Relaxed structures from a DFT study of the reaction SiH2Cl2(g) → SiH2Cl* + Cl* (dissociative adsorption; the two halves go to the two atoms of one dimer) at whichever two nearby dimer atoms give the lowest path (bare Si and bare Si) on clean Si(001)-2×1

They can include metastable forms and reference structures, such as a clean host or a free molecule. Learned potentials proposed many of the starting structures, and made any amorphous part.

A slab (Cl2H34Si113), relaxed in r2SCAN+rVV10 with the first 64 atoms held:
149
Lattice="15.3748 0 0 0 15.3748 0 0 0 27.5" pbc="T T F"
H 1.922 0.789 6
H 5.766 0.789 6
H 9.609 0.789 6
H 13.453 0.789 6
H 1.922 3.055 6
H 5.766 3.055 6
H 9.609 3.055 6
H 13.453 3.055 6
H 1.922 4.633 6
H 5.766 4.633 6
H 9.609 4.633 6
H 13.453 4.633 6
H 1.922 6.899 6
H 5.766 6.899 6
H 9.609 6.899 6
H 13.453 6.899 6
H 1.922 8.476 6
H 5.766 8.476 6
H 9.609 8.476 6
H 13.453 8.476 6
H 1.922 10.742 6
H 5.766 10.742 6
H 9.609 10.742 6
H 13.453 10.742 6
H 1.922 12.32 6
H 5.766 12.32 6
H 9.609 12.32 6
H 13.453 12.32 6
H 1.922 14.586 6
H 5.766 14.586 6
H 9.609 14.586 6
H 13.453 14.586 6
Si 1.922 1.922 6.968
Si 5.766 1.922 6.968
Si 9.609 1.922 6.968
Si 13.453 1.922 6.968
Si 1.922 5.766 6.968
Si 5.766 5.766 6.968
Si 9.609 5.766 6.968
Si 13.453 5.766 6.968
Si 1.922 9.609 6.968
Si 5.766 9.609 6.968
Si 9.609 9.609 6.968
Si 13.453 9.609 6.968
Si 1.922 13.453 6.968
Si 5.766 13.453 6.968
Si 9.609 13.453 6.968
Si 13.453 13.453 6.968
Si 0 1.922 8.327
Si 3.844 1.922 8.327
Si 7.687 1.922 8.327
Si 11.531 1.922 8.327
Si 0 5.766 8.327
Si 3.844 5.766 8.327
Si 7.687 5.766 8.327
Si 11.531 5.766 8.327
Si 0 9.609 8.327
Si 3.844 9.609 8.327
Si 7.687 9.609 8.327
Si 11.531 9.609 8.327
Si 0 13.453 8.327
Si 3.844 13.453 8.327
Si 7.687 13.453 8.327
Si 11.531 13.453 8.327
Si 3.862 0 9.687
Si 7.623 -0.001 9.682
Si 11.545 -0.001 9.686
Si 15.312 0 9.681
Si 3.904 3.842 9.68
Si 7.675 3.844 9.688
Si 11.587 3.845 9.69
Si 15.355 3.844 9.686
Si 3.86 7.687 9.685
Si 7.629 7.686 9.678
Si 11.561 7.687 9.677
Si 15.314 7.687 9.682
Si 3.902 11.533 9.68
Si 7.67 11.533 9.684
Si 11.588 11.53 9.688
Si 15.356 11.532 9.685
Si 1.891 0 10.941
Si 1.951 3.843 10.941
Si 1.892 7.687 10.942
Si 9.592 7.684 10.922
Si 1.95 11.532 10.941
Si 9.574 15.372 10.942
Si 9.635 3.848 10.963
Si 9.63 11.532 10.952
Si 5.74 0 11.146
Si 13.426 -0.001 11.14
Si 5.792 3.835 11.135
Si 13.479 3.846 11.146
Si 5.743 7.686 11.134
Si 13.433 7.686 11.143
Si 5.789 11.54 11.134
Si 13.48 11.53 11.143
Si 9.638 9.595 12.246
Si 1.923 1.921 12.269
Si 9.608 1.913 12.275
Si 1.923 5.764 12.269
Si 9.651 5.784 12.269
Si 1.92 9.61 12.268
Si 1.924 13.454 12.269
Si 9.612 13.457 12.281
Si 13.458 1.919 12.548
Si 5.753 5.759 12.533
Si 5.749 9.616 12.53
Si 13.453 9.61 12.55
Si 13.459 13.455 12.549
Si 5.769 1.921 12.558
Si 13.453 5.765 12.557
Si 5.769 13.453 12.558
Si 7.794 9.583 13.744
Si 0.11 1.812 13.805
Si 7.798 1.798 13.818
Si 3.736 2.028 13.805
Si 11.43 2.013 13.801
Si 3.738 5.653 13.804
Si 11.424 5.715 13.81
Si 7.796 5.794 13.755
Si 0.109 5.87 13.804
Si 0.105 9.501 13.805
Si 3.734 9.722 13.803
Si 11.41 9.665 13.773
Si 3.737 13.347 13.807
Si 11.436 13.357 13.81
Si 0.111 13.562 13.805
Si 7.796 13.574 13.823
Si 2.851 0 14.545
Si 0.994 3.842 14.537
Si 8.733 3.805 14.536
Si 2.861 7.686 14.536
Si 0.993 11.529 14.538
Si 8.729 11.567 14.538
Si 10.54 15.373 14.556
Si 8.486 7.691 14.977
Si 10.886 7.701 14.977
Si 10.938 3.851 15.219
Si 10.943 11.507 15.22
Si 0.626 -0.001 15.269
Si 8.314 0 15.289
Si 3.217 3.841 15.266
Si 0.639 7.685 15.261
Si 3.217 11.533 15.267
Cl 7.708 7.701 16.905
H 13.118 8.321 17.108
Si 11.686 7.934 17.165
H 10.921 8.961 17.909
Cl 11.547 6.155 18.197
